Relaxed structures: Fddd TiSi2(111) on P-6m2 WC(10-11)

2 cells of TiSi2(111) on 4 of WC(10-11), with [01-1] along [1-210]; the film is strained by +0.4% and −2.5% in the plane and +0.9% along its normal. The learned potential PET-MAD placed the film on the substrate, for up to three pairs of terminations. DFT then relaxed up to 6 Å on each side of the interface, with the rest of the substrate held and the rest of the film rigid, and the same atoms of each slab alone.

The interface (28 C, 32 Si, 16 Ti and 28 W atoms), relaxed in r2SCAN+rVV10:
104
Lattice="-5.8098 0 0 0 -7.5774 0 0 0 40.32" pbc="T T F"
C -2.908 -4.632 6.635
C -0.003 -4.632 6.635
C -4.36 -0.844 6.635
C -1.455 -0.844 6.635
W -4.355 -6.181 6.921
W -1.45 -6.181 6.921
W -5.808 -2.392 6.921
W -2.903 -2.392 6.921
C -2.905 -6.72 8.477
C -0.001 -6.72 8.477
C -4.358 -2.931 8.477
C -1.453 -2.931 8.477
W -2.906 -4.554 8.77
W -0.001 -4.554 8.77
W -4.358 -0.765 8.77
W -1.453 -0.765 8.77
C -4.359 -5.065 10.373
C -1.454 -5.065 10.373
C -2.906 -1.276 10.373
C -0.001 -1.276 10.373
W -2.905 -6.676 10.677
W 0 -6.676 10.677
W -4.357 -2.887 10.677
W -1.452 -2.887 10.677
C -4.357 -7.184 12.256
C -1.453 -7.184 12.256
C -2.905 -3.395 12.256
C 0 -3.395 12.256
W -4.357 -5.011 12.569
W -1.453 -5.011 12.569
W -2.905 -1.223 12.569
W 0 -1.223 12.569
C -2.902 -5.517 14.141
C -0.001 -5.519 14.145
C -4.356 -1.732 14.143
C -1.448 -1.73 14.145
W -4.358 -7.131 14.443
W -1.45 -7.132 14.445
W -2.9 -3.346 14.445
W -0.001 -3.348 14.448
C -4.35 -3.854 16.017
C -1.454 -3.849 16.03
C -5.808 -0.059 15.998
C -2.902 -0.063 16.017
W -2.906 -5.458 16.342
W -0.008 -5.474 16.342
W -4.344 -1.683 16.316
W -1.448 -1.682 16.337
C -1.466 -5.936 17.847
C -4.359 -6.022 17.889
C -5.766 -2.207 17.89
C -2.927 -2.184 17.88
W -4.376 -3.827 18.201
W -1.451 -3.761 18.244
W -5.792 -0.058 18.2
W -2.85 -0.041 18.193
Si -4.244 -1.683 19.518
Si -1.801 -5.815 19.738
Si -4.359 -5.95 19.844
Si -1.328 -2.108 20.287
Ti -3.213 -3.72 20.754
Ti -0.316 -7.51 20.858
Ti -0.216 -4.473 21.395
Ti -3.107 -0.64 21.586
Si -5.128 -2.144 21.942
Si -2.194 -5.891 22.123
Si -2.095 -2.903 22.84
Si -5.007 -6.67 22.881
Si -4.091 -4.42 23.169
Si -1.139 -0.663 23.224
Si -1.073 -5.167 24.124
Si -3.988 -1.396 24.071
Ti -3.062 -6.662 24.468
Ti -0.158 -2.872 24.471
Ti -0.095 -7.411 25.372
Ti -3 -3.623 25.372
Si -4.971 -5.113 25.716
Si -2.066 -1.324 25.716
Si -2.023 -5.872 26.632
Si -4.928 -2.083 26.632
Si -3.943 -7.406 26.95
Si -1.038 -3.617 26.95
Si -3.9 -4.375 27.859
Si -0.995 -0.587 27.859
Ti -0.062 -5.863 28.209
Ti -2.967 -2.075 28.209
Ti -2.896 -6.616 29.094
Ti -5.801 -2.827 29.094
Si -2.016 -4.307 29.427
Si -4.921 -0.518 29.427
Si -4.809 -5.06 30.379
Si -1.905 -1.272 30.379
Si -0.922 -6.585 30.696
Si -3.827 -2.796 30.696
Si -3.75 -7.362 31.402
Si -0.845 -3.574 31.402
Ti -2.844 -5.028 32.035
Ti -5.749 -1.239 32.035
Ti -5.662 -5.743 32.813
Ti -2.757 -1.954 32.813
Si -1.712 -7.273 33.202
Si -4.617 -3.484 33.202
Si -4.018 -7.415 33.739
Si -1.113 -3.626 33.739

The strained slab of Fddd TiSi2(111) alone (32 Si and 16 Ti atoms), relaxed in r2SCAN+rVV10:
48
Lattice="-5.8098 0 0 0 -7.5774 0 0 0 28" pbc="T T F"
Si -1.923 -5.95 6.982
Si -4.828 -2.161 6.982
Si -4.215 -6.095 7.591
Si -1.31 -2.307 7.591
Ti -3.184 -3.818 7.943
Ti -0.279 -0.03 7.943
Ti -0.199 -4.524 8.728
Ti -3.103 -0.735 8.728
Si -2.158 -6.02 9.332
Si -5.063 -2.232 9.332
Si -5.019 -6.765 10.069
Si -2.114 -2.976 10.069
Si -4.043 -4.526 10.398
Si -1.138 -0.737 10.398
Si -1.047 -5.253 11.346
Si -3.952 -1.464 11.346
Ti -3.053 -6.732 11.667
Ti -0.148 -2.944 11.667
Ti -0.07 -7.497 12.584
Ti -2.975 -3.709 12.584
Si -4.947 -5.199 12.928
Si -2.042 -1.41 12.928
Si -1.999 -5.958 13.844
Si -4.904 -2.17 13.844
Si -3.919 -7.492 14.162
Si -1.014 -3.703 14.162
Si -3.875 -4.462 15.071
Si -0.97 -0.673 15.071
Ti -0.038 -5.95 15.421
Ti -2.943 -2.161 15.421
Ti -2.872 -6.702 16.306
Ti -5.777 -2.913 16.306
Si -1.992 -4.393 16.639
Si -4.897 -0.604 16.639
Si -4.785 -5.146 17.591
Si -1.88 -1.358 17.591
Si -0.898 -6.671 17.908
Si -3.803 -2.882 17.908
Si -3.726 -7.448 18.614
Si -0.821 -3.66 18.614
Ti -2.82 -5.114 19.246
Ti -5.725 -1.325 19.246
Ti -5.638 -5.829 20.025
Ti -2.733 -2.04 20.025
Si -1.688 -7.359 20.414
Si -4.593 -3.571 20.414
Si -3.993 -7.501 20.951
Si -1.088 -3.712 20.951
